Relaxed crystal structures

BiPtO (P4/nmm), relaxed in r2SCAN:
{"group": "P4/nmm", "origin": 2, "cell": {"a": 3.868, "c": 7.292}, "sites": [["O", "2a", 0.75, 0.25, 0], ["Pt", "2b", 0.75, 0.25, 0.5], ["Bi", "2c", 0.25, 0.25, 0.1776]]}

Bi4AsO4Te (Cmmm), relaxed in r2SCAN:
{"group": "Cmmm", "cell": {"a": 12.941, "b": 5.531, "c": 5.528}, "sites": [["Te", "2a", 0, 0, 0], ["As", "2c", 0.5, 0, 0.5], ["Bi", "4g", 0.3478, 0, 0], ["Bi", "4h", 0.1534, 0, 0.5], ["O", "8m", 0.25, 0.25, 0.2482]]}

Bi2Nb8O7 (I4/mmm), relaxed in r2SCAN:
{"group": "I4/mmm", "cell": {"a": 4.196, "c": 31.357}, "sites": [["Nb", "4c", 0, 0.5, 0], ["O", "2b", 0, 0, 0.5], ["Nb", "4e", 0, 0, 0.0664], ["O", "8g", 0, 0.5, 0.0676], ["Nb", "8g", 0, 0.5, 0.1347], ["O", "4e", 0, 0, 0.3699], ["Bi", "4e", 0, 0, 0.2045]]}

Bi2Nb10O7 (I4/mmm), relaxed in r2SCAN:
{"group": "I4/mmm", "cell": {"a": 4.262, "c": 31.012}, "sites": [["Nb", "4c", 0, 0.5, 0], ["O", "2b", 0, 0, 0.5], ["Nb", "4e", 0, 0, 0.0675], ["O", "8g", 0, 0.5, 0.067], ["Nb", "8g", 0, 0.5, 0.1357], ["O", "4e", 0, 0, 0.3724], ["Bi", "4e", 0, 0, 0.2061], ["Nb", "4e", 0, 0, 0.3026]]}

BiNb5O4 (P4/mmm), relaxed in r2SCAN:
{"group": "P4/mmm", "cell": {"a": 4.218, "c": 8.584}, "sites": [["Nb", "1a", 0, 0, 0], ["O", "2f", 0, 0.5, 0], ["Nb", "4i", 0, 0.5, 0.241], ["O", "2h", 0.5, 0.5, 0.2402], ["Bi", "1b", 0, 0, 0.5]]}

Bi4Nb20O13 (P4/mmm), relaxed in r2SCAN:
{"group": "P4/mmm", "cell": {"a": 4.252, "c": 30.967}, "sites": [["Nb", "2f", 0, 0.5, 0], ["O", "1c", 0.5, 0.5, 0], ["Nb", "2g", 0, 0, 0.0679], ["O", "4i", 0, 0.5, 0.0679], ["Nb", "4i", 0, 0.5, 0.136], ["O", "2h", 0.5, 0.5, 0.1356], ["Nb", "2g", 0, 0, 0.2034], ["O", "4i", 0, 0.5, 0.2029], ["Nb", "4i", 0, 0.5, 0.2717], ["O", "2h", 0.5, 0.5, 0.2637], ["Nb", "2h", 0.5, 0.5, 0.3338], ["Bi", "2g", 0, 0, 0.3425], ["Bi", "2h", 0.5, 0.5, 0.431], ["Nb", "2g", 0, 0, 0.4382], ["Nb", "2e", 0, 0.5, 0.5]]}

Bi2Ta8O7 (I4/mmm), relaxed in r2SCAN:
{"group": "I4/mmm", "cell": {"a": 4.19, "c": 31.365}, "sites": [["Ta", "4c", 0, 0.5, 0], ["O", "2b", 0, 0, 0.5], ["Ta", "4e", 0, 0, 0.0667], ["O", "8g", 0, 0.5, 0.0673], ["Ta", "8g", 0, 0.5, 0.134], ["O", "4e", 0, 0, 0.3708], ["Bi", "4e", 0, 0, 0.2039]]}

Bi2Nb9O7 (I4mm), relaxed in r2SCAN:
{"group": "I4mm", "cell": {"a": 4.225, "c": 31.072}, "sites": [["Nb", "4b", 0, 0.5, 0], ["O", "2a", 0, 0, 0.5009], ["Nb", "2a", 0, 0, 0.0676], ["Nb", "2a", 0, 0, 0.9331], ["O", "4b", 0, 0.5, 0.0685], ["O", "4b", 0, 0.5, 0.9332], ["Nb", "4b", 0, 0.5, 0.1355], ["Nb", "4b", 0, 0.5, 0.8644], ["O", "2a", 0, 0, 0.3728], ["O", "2a", 0, 0, 0.6308], ["Nb", "2a", 0, 0, 0.3023], ["Bi", "2a", 0, 0, 0.2044], ["Bi", "2a", 0, 0, 0.7901]]}

Bi4Ta6Nb12O13 (P4/mmm), relaxed in r2SCAN:
{"group": "P4/mmm", "cell": {"a": 4.221, "c": 30.969}, "sites": [["Nb", "2f", 0, 0.5, 0], ["O", "1c", 0.5, 0.5, 0], ["Nb", "2g", 0, 0, 0.0684], ["O", "4i", 0, 0.5, 0.0682], ["Nb", "4i", 0, 0.5, 0.1359], ["O", "2h", 0.5, 0.5, 0.1371], ["Nb", "2g", 0, 0, 0.2047], ["O", "4i", 0, 0.5, 0.205], ["Ta", "4i", 0, 0.5, 0.271], ["O", "2h", 0.5, 0.5, 0.2679], ["Bi", "2g", 0, 0, 0.3404], ["Bi", "2h", 0.5, 0.5, 0.4273], ["Nb", "2g", 0, 0, 0.439], ["Ta", "2e", 0, 0.5, 0.5]]}

Bi4Ta18O13 (P4/mmm), relaxed in r2SCAN:
{"group": "P4/mmm", "cell": {"a": 4.214, "c": 30.863}, "sites": [["Ta", "2f", 0, 0.5, 0], ["O", "1c", 0.5, 0.5, 0], ["Ta", "2g", 0, 0, 0.0682], ["O", "4i", 0, 0.5, 0.0682], ["Ta", "4i", 0, 0.5, 0.1362], ["O", "2h", 0.5, 0.5, 0.1369], ["Ta", "2g", 0, 0, 0.2046], ["O", "4i", 0, 0.5, 0.2047], ["Ta", "4i", 0, 0.5, 0.2717], ["O", "2h", 0.5, 0.5, 0.2682], ["Bi", "2g", 0, 0, 0.3412], ["Bi", "2h", 0.5, 0.5, 0.4264], ["Ta", "2g", 0, 0, 0.4395], ["Ta", "2e", 0, 0.5, 0.5]]}

Bi4Ta6Nb14O13 (P4/mmm), relaxed in r2SCAN:
{"group": "P4/mmm", "cell": {"a": 4.252, "c": 30.916}, "sites": [["Nb", "2f", 0, 0.5, 0], ["O", "1c", 0.5, 0.5, 0], ["Nb", "2g", 0, 0, 0.0684], ["O", "4i", 0, 0.5, 0.068], ["Nb", "4i", 0, 0.5, 0.136], ["O", "2h", 0.5, 0.5, 0.1364], ["Nb", "2g", 0, 0, 0.2048], ["O", "4i", 0, 0.5, 0.2034], ["Ta", "4i", 0, 0.5, 0.2712], ["O", "2h", 0.5, 0.5, 0.2622], ["Nb", "2h", 0.5, 0.5, 0.3336], ["Bi", "2g", 0, 0, 0.3427], ["Bi", "2h", 0.5, 0.5, 0.4307], ["Nb", "2g", 0, 0, 0.4387], ["Ta", "2e", 0, 0.5, 0.5]]}

Bi4Ta6Nb13O13 (P4mm), relaxed in r2SCAN:
{"group": "P4mm", "cell": {"a": 4.237, "c": 30.929}, "sites": [["Nb", "2c", 0.5, 0, 0], ["O", "1b", 0.5, 0.5, 0.0001], ["Nb", "1a", 0, 0, 0.0683], ["O", "2c", 0.5, 0, 0.0681], ["Nb", "2c", 0.5, 0, 0.1362], ["O", "1b", 0.5, 0.5, 0.1363], ["Nb", "1a", 0, 0, 0.2049], ["O", "2c", 0.5, 0, 0.2036], ["Ta", "2c", 0.5, 0, 0.2715], ["O", "1b", 0.5, 0.5, 0.2625], ["Nb", "1b", 0.5, 0.5, 0.3341], ["Bi", "1a", 0, 0, 0.3431], ["Bi", "1b", 0.5, 0.5, 0.431], ["Nb", "1a", 0, 0, 0.4387], ["Ta", "2c", 0.5, 0, 0.5005], ["Nb", "1a", 0, 0, 0.5611], ["Bi", "1b", 0.5, 0.5, 0.573], ["Bi", "1a", 0, 0, 0.6598], ["O", "1b", 0.5, 0.5, 0.7319], ["Ta", "2c", 0.5, 0, 0.7292], ["O", "2c", 0.5, 0, 0.795], ["Nb", "1a", 0, 0, 0.7954], ["O", "1b", 0.5, 0.5, 0.8631], ["Nb", "2c", 0.5, 0, 0.8642], ["O", "2c", 0.5, 0, 0.9319], ["Nb", "1a", 0, 0, 0.9317]]}

Bi4Ta6Nb12O13 (P4/mmm), relaxed in PBEsol:
{"group": "P4/mmm", "cell": {"a": 4.196, "c": 30.663}, "sites": [["Nb", "2f", 0, 0.5, 0], ["O", "1c", 0.5, 0.5, 0], ["Nb", "2g", 0, 0, 0.0685], ["O", "4i", 0, 0.5, 0.0683], ["Nb", "4i", 0, 0.5, 0.1363], ["O", "2h", 0.5, 0.5, 0.1373], ["Nb", "2g", 0, 0, 0.2049], ["O", "4i", 0, 0.5, 0.2055], ["Ta", "4i", 0, 0.5, 0.272], ["O", "2h", 0.5, 0.5, 0.2691], ["Bi", "2g", 0, 0, 0.3421], ["Bi", "2h", 0.5, 0.5, 0.4263], ["Nb", "2g", 0, 0, 0.4396], ["Ta", "2e", 0, 0.5, 0.5]]}

Bi4Ta6Nb12O13 (P4mm), relaxed in r2SCAN:
{"group": "P4mm", "cell": {"a": 4.22, "c": 31.037}, "sites": [["Ta", "2c", 0.5, 0, 0], ["O", "1b", 0.5, 0.5, 0.0013], ["Nb", "1a", 0, 0, 0.0675], ["Nb", "1a", 0, 0, 0.9342], ["O", "2c", 0.5, 0, 0.0682], ["O", "2c", 0.5, 0, 0.934], ["Ta", "2c", 0.5, 0, 0.1345], ["Nb", "2c", 0.5, 0, 0.8646], ["O", "1b", 0.5, 0.5, 0.8735], ["O", "1b", 0.5, 0.5, 0.1303], ["Nb", "1b", 0.5, 0.5, 0.803], ["Bi", "1a", 0, 0, 0.2038], ["Bi", "1a", 0, 0, 0.7905], ["Nb", "2c", 0.5, 0, 0.5003], ["O", "1a", 0, 0, 0.5016], ["Nb", "1b", 0.5, 0.5, 0.5689], ["Nb", "1b", 0.5, 0.5, 0.4323], ["O", "2c", 0.5, 0, 0.5694], ["O", "2c", 0.5, 0, 0.4337], ["Ta", "2c", 0.5, 0, 0.6353], ["Nb", "2c", 0.5, 0, 0.3659], ["O", "1a", 0, 0, 0.6316], ["Nb", "1a", 0, 0, 0.3029], ["Bi", "1b", 0.5, 0.5, 0.7045], ["Bi", "1b", 0.5, 0.5, 0.29]]}
